Relaxed surfaces of Hf9Mo4Ge (P63/mmc)

Miller indices refer to the conventional cell with roughly a = 8.6 Å, c = 8.6 Å. A slab's termination, or an adsorbate's site, needn't be the most stable one. Unless it was free, the lattice is the bulk crystal's, which may come from another functional.

A (10-10) slab (4 Ge, 36 Hf and 16 Mo atoms), relaxed in r2SCAN with the first 23 atoms held:
56
Lattice="8.6664 0 0 0 8.6586 0 0 0 29.4906" pbc="T T F"
Hf 6.5 0 12.13
Mo 6.5 2.909 12.363
Mo 6.5 5.75 12.363
Hf 0.382 1.775 13.017
Hf 3.952 1.775 13.017
Hf 0.382 6.883 13.017
Hf 3.952 6.883 13.017
Mo 2.167 4.329 13.183
Ge 2.167 0 14.042
Hf 4.715 4.329 14.492
Hf 8.285 4.329 14.492
Hf 6.5 1.656 14.999
Hf 6.5 7.002 14.999
Hf 2.167 2.673 15.586
Hf 2.167 5.986 15.586
Hf 0.382 0 16.092
Hf 3.952 0 16.092
Ge 6.5 4.329 16.542
Mo 6.5 0 17.401
Hf 4.715 2.554 17.567
Hf 8.285 2.554 17.567
Hf 4.715 6.104 17.567
Hf 8.285 6.104 17.567
Hf 6.5 2.766 7.715
Hf 6.5 5.892 7.715
Hf 2.167 1.658 8.382
Hf 2.167 7.001 8.382
Hf 0.466 4.329 8.633
Hf 3.867 4.329 8.633
Ge 6.5 0 8.656
Mo 6.5 4.329 9.892
Hf 4.788 1.731 10.033
Hf 8.211 1.731 10.033
Hf 4.788 6.928 10.033
Hf 8.211 6.928 10.033
Mo 2.167 2.893 10.722
Mo 2.167 5.765 10.722
Hf 2.167 0 10.963
Mo 4.34 4.329 11.558
Mo 8.66 4.329 11.558
Mo 2.167 1.431 18.176
Mo 2.167 7.228 18.176
Hf 2.167 4.329 18.433
Mo 4.369 0 19.005
Mo 8.63 0 19.005
Hf 6.5 4.329 19.569
Mo 6.5 1.489 19.88
Mo 6.5 7.17 19.88
Hf 0.539 2.49 20.497
Hf 3.794 2.49 20.497
Hf 0.539 6.169 20.497
Hf 3.794 6.169 20.497
Mo 2.167 0 20.617
Ge 2.167 4.329 21.587
Hf 4.909 0 21.744
Hf 8.091 0 21.744

A (10-10) slab (8 Ge, 72 Hf and 32 Mo atoms), relaxed in r2SCAN with the first 50 atoms held:
112
Lattice="8.6664 0 0 0 17.3172 0 0 0 29.9971" pbc="T T F"
Hf 6.5 0 12.13
Hf 6.5 8.659 12.13
Mo 6.5 2.909 12.363
Mo 6.5 5.75 12.363
Mo 6.5 11.567 12.363
Mo 6.5 14.409 12.363
Hf 0.382 1.775 13.017
Hf 3.952 1.775 13.017
Hf 0.382 6.883 13.017
Hf 3.952 6.883 13.017
Hf 0.382 10.434 13.017
Hf 3.952 10.434 13.017
Hf 0.382 15.542 13.017
Hf 3.952 15.542 13.017
Mo 2.167 4.329 13.183
Mo 2.167 12.988 13.183
Ge 2.167 0 14.042
Ge 2.167 8.659 14.042
Hf 4.715 4.329 14.492
Hf 8.285 4.329 14.492
Hf 4.715 12.988 14.492
Hf 8.285 12.988 14.492
Hf 6.5 1.656 14.999
Hf 6.5 7.002 14.999
Hf 6.5 10.315 14.999
Hf 6.5 15.661 14.999
Hf 2.167 2.673 15.586
Hf 2.167 5.986 15.586
Hf 2.167 11.332 15.586
Hf 2.167 14.644 15.586
Hf 0.382 0 16.092
Hf 3.952 0 16.092
Hf 0.382 8.659 16.092
Hf 3.952 8.659 16.092
Ge 6.5 4.329 16.542
Ge 6.5 12.988 16.542
Mo 6.5 0 17.401
Mo 6.5 8.659 17.401
Hf 4.715 2.554 17.567
Hf 8.285 2.554 17.567
Hf 4.715 6.104 17.567
Hf 8.285 6.104 17.567
Hf 4.715 11.213 17.567
Hf 8.285 11.213 17.567
Hf 4.715 14.763 17.567
Hf 8.285 14.763 17.567
Mo 2.167 1.421 18.221
Mo 2.167 7.238 18.221
Mo 2.167 10.079 18.221
Mo 2.167 15.896 18.221
Hf 6.5 11.413 7.75
Hf 6.5 14.563 7.75
Hf 2.167 10.308 8.387
Hf 2.167 15.667 8.387
Hf 2.167 1.71 8.452
Hf 2.167 6.948 8.452
Hf 0.556 4.329 8.645
Hf 3.777 4.329 8.645
Hf 0.478 12.988 8.648
Hf 3.855 12.988 8.648
Ge 6.5 8.692 8.779
Ge 6.5 17.283 8.779
Mo 6.5 4.329 9.91
Mo 6.5 12.988 9.904
Hf 4.831 1.781 9.986
Hf 8.168 1.781 9.986
Hf 4.831 6.877 9.986
Hf 8.168 6.877 9.986
Hf 4.774 10.392 10.056
Hf 8.226 10.392 10.056
Hf 4.774 15.583 10.056
Hf 8.226 15.583 10.056
Mo 2.167 11.548 10.725
Mo 2.167 14.428 10.725
Mo 2.167 2.912 10.783
Mo 2.167 5.746 10.783
Hf 2.167 0.012 10.973
Hf 2.167 8.646 10.973
Mo 4.377 4.329 11.533
Mo 8.623 4.329 11.533
Mo 4.335 12.988 11.566
Mo 8.665 12.988 11.566
Hf 2.167 4.329 18.441
Hf 2.167 12.988 18.447
Mo 0.003 0 19.035
Mo 4.33 0 19.035
Mo 0.003 8.658 19.035
Mo 4.33 8.658 19.035
Hf 6.5 4.329 19.562
Hf 6.5 12.988 19.595
Mo 6.5 10.105 19.786
Mo 6.5 15.87 19.786
Mo 6.5 1.452 19.857
Mo 6.5 7.207 19.857
Hf 0.545 2.476 20.503
Hf 3.789 2.476 20.503
Hf 0.545 6.183 20.503
Hf 3.789 6.183 20.503
Hf 0.492 11.203 20.577
Hf 3.841 11.203 20.577
Hf 0.492 14.773 20.577
Hf 3.841 14.773 20.577
Mo 2.167 8.706 20.68
Mo 2.167 17.27 20.68
Ge 2.167 4.329 21.581
Ge 2.167 12.988 21.674
Hf 4.919 8.71 21.862
Hf 8.081 8.71 21.862
Hf 4.919 17.266 21.862
Hf 8.081 17.266 21.862
Hf 6.5 11.284 22.13
Hf 6.5 14.691 22.13

A (11-20) slab (6 Ge, 54 Hf and 24 Mo atoms), relaxed in r2SCAN:
84
Lattice="8.6664 0 0 0 14.9971 0 0 0 28.7668" pbc="T T F"
Hf 0.602 1.414 7.692
Hf 3.731 1.414 7.692
Hf 4.936 13.583 7.692
Hf 8.064 13.583 7.692
Mo 6.5 0.84 8.678
Hf 2.167 3.835 8.688
Hf 6.5 11.162 8.688
Mo 2.167 14.157 8.678
Ge 6.5 5.192 9.824
Ge 2.167 9.805 9.824
Hf 4.831 3.026 9.991
Hf 8.169 3.026 9.991
Hf 0.498 11.971 9.991
Hf 3.836 11.971 9.991
Mo 0 0 10.103
Mo 4.333 0 10.103
Mo 2.167 1.657 10.174
Mo 6.5 13.341 10.174
Hf 2.167 6.89 10.257
Hf 6.5 8.108 10.257
Mo 6.5 0.844 11.482
Mo 2.167 14.153 11.482
Hf 2.167 4.078 11.727
Hf 6.5 10.919 11.727
Hf 4.77 6.024 11.784
Hf 8.23 6.024 11.784
Hf 0.437 8.973 11.784
Hf 3.896 8.973 11.784
Hf 0.367 1.505 12.606
Hf 3.966 1.505 12.606
Hf 4.7 13.493 12.606
Hf 8.299 13.493 12.606
Hf 6.5 3.469 12.741
Hf 2.167 11.528 12.741
Mo 2.167 6.682 12.948
Mo 6.5 8.315 12.948
Hf 6.5 0.564 14.383
Ge 2.167 2.507 14.383
Hf 0.38 4.561 14.383
Hf 3.953 4.561 14.383
Mo 6.5 5.869 14.383
Mo 0 7.499 14.383
Mo 4.333 7.499 14.383
Mo 2.167 9.128 14.383
Hf 4.713 10.436 14.383
Hf 8.286 10.436 14.383
Ge 6.5 12.49 14.383
Hf 2.167 14.433 14.383
Mo 2.167 6.682 15.819
Mo 6.5 8.315 15.819
Hf 6.5 3.469 16.026
Hf 2.167 11.528 16.026
Hf 0.367 1.505 16.16
Hf 3.966 1.505 16.16
Hf 4.7 13.493 16.16
Hf 8.299 13.493 16.16
Hf 2.167 4.078 17.04
Hf 4.77 6.024 16.983
Hf 8.23 6.024 16.983
Hf 0.437 8.973 16.983
Hf 3.896 8.973 16.983
Hf 6.5 10.919 17.04
Mo 6.5 0.844 17.284
Mo 2.167 14.153 17.284
Hf 2.167 6.89 18.51
Hf 6.5 8.108 18.51
Mo 2.167 1.657 18.593
Mo 6.5 13.341 18.593
Mo 0 0 18.664
Mo 4.333 0 18.664
Hf 4.831 3.026 18.776
Hf 8.169 3.026 18.776
Hf 0.498 11.971 18.776
Hf 3.836 11.971 18.776
Ge 6.5 5.192 18.943
Ge 2.167 9.805 18.943
Mo 6.5 0.84 20.089
Hf 2.167 3.835 20.079
Hf 6.5 11.162 20.079
Mo 2.167 14.157 20.089
Hf 0.602 1.414 21.074
Hf 3.731 1.414 21.074
Hf 4.936 13.583 21.074
Hf 8.064 13.583 21.074

A (10-11) slab (8 Ge, 72 Hf and 32 Mo atoms), relaxed in r2SCAN:
112
Lattice="12.2507 0 0 6.1309 16.1998 0 0 0 26.3412" pbc="T T F"
Mo 0.264 0.118 7.628
Hf 4.573 1.719 7.941
Hf 13.72 9.811 7.992
Mo 1.517 2.101 8.467
Mo 11.701 7.542 8.535
Mo 10.706 10.18 8.531
Mo 8.67 15.625 8.469
Hf 12.568 4.788 8.619
Hf 9.537 12.819 8.599
Hf 7.649 1.186 8.828
Hf 10.859 2.174 8.824
Hf 6.546 4.185 8.837
Hf 9.585 5.491 8.8
Hf 4.601 9.28 8.827
Hf 7.759 10.32 8.792
Hf 15.701 12.26 8.823
Hf 6.53 13.66 8.818
Ge 4.66 6.387 9.411
Ge 13.88 14.495 9.382
Hf 16.442 15.468 9.484
Hf 3.388 3.979 9.572
Hf 14.351 7.334 9.597
Hf 7.197 7.352 9.565
Hf 12.562 12.091 9.587
Hf 11.317 15.445 9.563
Mo 9.714 8.297 10.166
Mo 0.529 0.2 10.282
Mo 3.056 1.152 10.393
Mo 12.27 9.261 10.424
Mo 5.657 2.14 10.499
Mo 14.861 10.237 10.517
Ge 10.733 4.061 10.772
Ge 7.685 12.153 10.755
Hf 8.244 3.119 11.201
Hf 13.239 3.095 11.248
Hf 11.985 6.424 11.25
Hf 5.195 11.212 11.185
Hf 10.188 11.204 11.234
Hf 8.925 14.536 11.236
Hf 7.643 0.097 11.739
Hf 5.806 4.985 11.747
Hf 4.597 8.199 11.743
Hf 14.994 13.082 11.736
Hf 10.704 1.196 11.931
Hf 8.83 6.2 11.919
Hf 7.673 9.292 11.92
Hf 5.768 14.278 11.929
Hf 2.673 5.625 12.274
Hf 11.865 13.749 12.275
Mo 4.633 0.23 12.41
Mo 3.619 2.89 12.413
Mo 13.821 8.32 12.414
Mo 12.816 10.997 12.409
Hf 1.546 0.587 12.866
Hf 10.753 8.688 12.851
Mo 6.133 2.319 13.174
Mo 15.319 10.413 13.167
Hf 10.7 4.044 13.49
Hf 7.656 12.145 13.475
Mo 8.636 1.735 13.932
Mo 7.631 4.412 13.927
Mo 5.583 9.842 13.928
Mo 16.819 12.502 13.932
Hf 6.529 7.107 14.067
Hf 15.718 15.182 14.067
Hf 1.529 3.44 14.421
Hf 12.622 6.532 14.423
Hf 10.749 11.536 14.41
Hf 9.565 14.653 14.412
Hf 4.605 4.533 14.598
Hf 3.396 7.747 14.595
Hf 13.81 12.635 14.602
Hf 12.59 15.85 14.605
Hf 11.264 1.528 15.107
Hf 9.468 6.308 15.091
Hf 8.213 9.637 15.094
Hf 13.209 9.613 15.14
Hf 6.408 14.395 15.105
Hf 4.006 1.52 15.156
Ge 1.517 0.579 15.586
Ge 10.72 8.671 15.569
Mo 6.591 2.495 15.824
Mo 15.796 10.592 15.842
Mo 9.182 3.471 15.917
Mo 6.146 11.58 15.949
Mo 8.673 12.532 16.059
Mo 11.739 4.435 16.175
Hf 7.102 5.398 16.744
Hf 8.89 0.641 16.754
Hf 14.255 5.38 16.776
Hf 5.814 8.753 16.769
Hf 16.266 13.487 16.778
Ge 4.542 6.345 16.93
Hf 11.141 13.464 16.857
Ge 13.703 14.437 16.96
Hf 5.751 0.472 17.518
Hf 1.443 2.412 17.549
Hf 4.601 3.452 17.514
Hf 11.868 7.241 17.541
Hf 14.907 8.547 17.504
Hf 10.594 10.558 17.517
Hf 13.803 11.546 17.513
Hf 8.803 15.272 17.523
Hf 8.885 7.944 17.722
Hf 18.046 16.113 17.742
Mo 10.746 2.552 17.81
Mo 9.752 5.19 17.806
Mo 7.684 10.631 17.874
Mo 6.662 13.307 17.872
Hf 7.733 2.921 18.35
Hf 4.629 11.013 18.4
Mo 8.938 12.614 18.713

A (21-30) slab (8 Ge, 72 Hf and 32 Mo atoms), relaxed in r2SCAN with the first 42 atoms held:
112
Lattice="8.6664 0 0 0 22.9085 0 0 0 27.2341" pbc="T T F"
Mo 6.5 0.025 11.589
Hf 2.167 13.475 11.723
Hf 0.382 21.649 11.836
Hf 3.952 21.649 11.836
Hf 4.715 7.887 11.884
Hf 8.285 7.887 11.884
Hf 2.167 5.919 12.141
Ge 2.167 19.636 12.224
Mo 6.5 2.71 12.519
Mo 6.5 10.355 12.563
Hf 6.5 17.758 12.585
Mo 2.167 1.099 12.829
Hf 2.167 16.605 12.807
Mo 2.167 8.744 12.873
Ge 6.5 14.727 13.168
Hf 6.5 5.535 13.251
Hf 0.382 3.567 13.508
Hf 3.952 3.567 13.508
Hf 4.715 12.714 13.556
Hf 8.285 12.714 13.556
Hf 6.5 20.888 13.669
Mo 2.167 11.429 13.803
Hf 4.715 0.671 14.066
Hf 8.285 0.671 14.066
Mo 0 9.818 14.113
Mo 4.333 9.818 14.113
Hf 0.382 18.965 14.161
Hf 3.952 18.965 14.161
Mo 6.5 8.207 14.423
Hf 2.167 21.657 14.557
Hf 0.382 6.922 14.67
Hf 3.952 6.922 14.67
Hf 4.715 16.069 14.718
Hf 8.285 16.069 14.718
Hf 2.167 14.101 14.975
Ge 2.167 4.909 15.058
Hf 6.5 3.031 15.419
Mo 6.5 10.892 15.353
Mo 6.5 18.537 15.397
Hf 2.167 1.878 15.641
Mo 2.167 9.281 15.663
Mo 2.167 16.926 15.707
Ge 6.5 21.083 7.498
Hf 4.784 19.059 7.976
Hf 8.215 19.059 7.976
Mo 2.167 17.842 8.387
Mo 4.356 16.242 8.537
Mo 8.644 16.242 8.537
Hf 0.567 2.591 8.639
Hf 3.766 2.591 8.639
Mo 6.5 14.81 8.881
Hf 0.393 13.396 9.106
Hf 3.94 13.396 9.106
Hf 4.882 22.635 9.08
Hf 8.118 22.635 9.08
Hf 2.167 5.113 9.202
Ge 2.167 11.295 9.204
Hf 2.167 20.537 9.405
Mo 6.5 2.209 9.75
Mo 6.5 17.406 9.694
Mo 2.167 0.514 10.035
Hf 6.5 9.63 9.978
Mo 2.167 15.739 9.988
Ge 6.5 6.721 10.137
Hf 2.167 8.45 10.181
Hf 6.5 20.188 10.4
Hf 4.836 4.583 10.644
Hf 8.163 4.583 10.644
Hf 0.414 18.236 10.702
Hf 3.919 18.236 10.702
Hf 6.5 12.722 10.908
Mo 2.167 3.246 11.049
Hf 4.745 15.378 11.226
Hf 8.254 15.378 11.226
Mo 4.34 1.629 11.28
Mo 8.659 1.629 11.28
Hf 0.451 10.781 11.309
Hf 3.882 10.781 11.309
Ge 6.5 0.091 16.023
Hf 6.5 13.724 16.081
Hf 0.43 11.78 16.366
Hf 3.903 11.78 16.366
Hf 4.735 20.959 16.358
Hf 8.265 20.959 16.358
Hf 6.5 6.067 16.457
Mo 2.167 19.703 16.584
Hf 4.819 8.861 16.886
Hf 8.18 8.861 16.886
Mo 0.032 18.05 16.922
Mo 4.301 18.05 16.922
Hf 0.361 4.252 16.988
Hf 3.972 4.252 16.988
Hf 2.167 7.035 17.204
Mo 6.5 16.449 17.192
Hf 4.698 1.396 17.589
Hf 8.301 1.396 17.589
Hf 0.509 15.121 17.591
Hf 3.825 15.121 17.591
Hf 2.167 22.407 17.719
Hf 6.5 11.295 17.987
Mo 6.5 3.606 18.066
Ge 2.167 12.989 18.116
Hf 2.167 10.09 18.224
Mo 6.5 19.226 18.171
Mo 2.167 2.425 18.297
Mo 2.167 17.533 18.481
Hf 6.5 21.88 18.707
Hf 6.5 14.581 19.017
Hf 0.553 19.993 19.034
Hf 3.78 19.993 19.034
Hf 4.893 17.128 19.578
Hf 8.106 17.128 19.578
